Relaxed crystal structures

Mn2RuIr3 (P4/mmm), relaxed in r2SCAN:
{"group": "P4/mmm", "cell": {"a": 2.721, "c": 11.115}, "sites": [["Ir", "1a", 0, 0, 0], ["Mn", "2h", 0.5, 0.5, 0.164], ["Ir", "2g", 0, 0, 0.3322], ["Ru", "1d", 0.5, 0.5, 0.5]]}

Mn3Os2Ir4 (I4/mmm), relaxed in r2SCAN:
{"group": "I4/mmm", "cell": {"a": 2.727, "c": 33.32}, "sites": [["Mn", "2a", 0, 0, 0], ["Ir", "4e", 0, 0, 0.4456], ["Mn", "4e", 0, 0, 0.1089], ["Ir", "4e", 0, 0, 0.3352], ["Os", "4e", 0, 0, 0.2217]]}
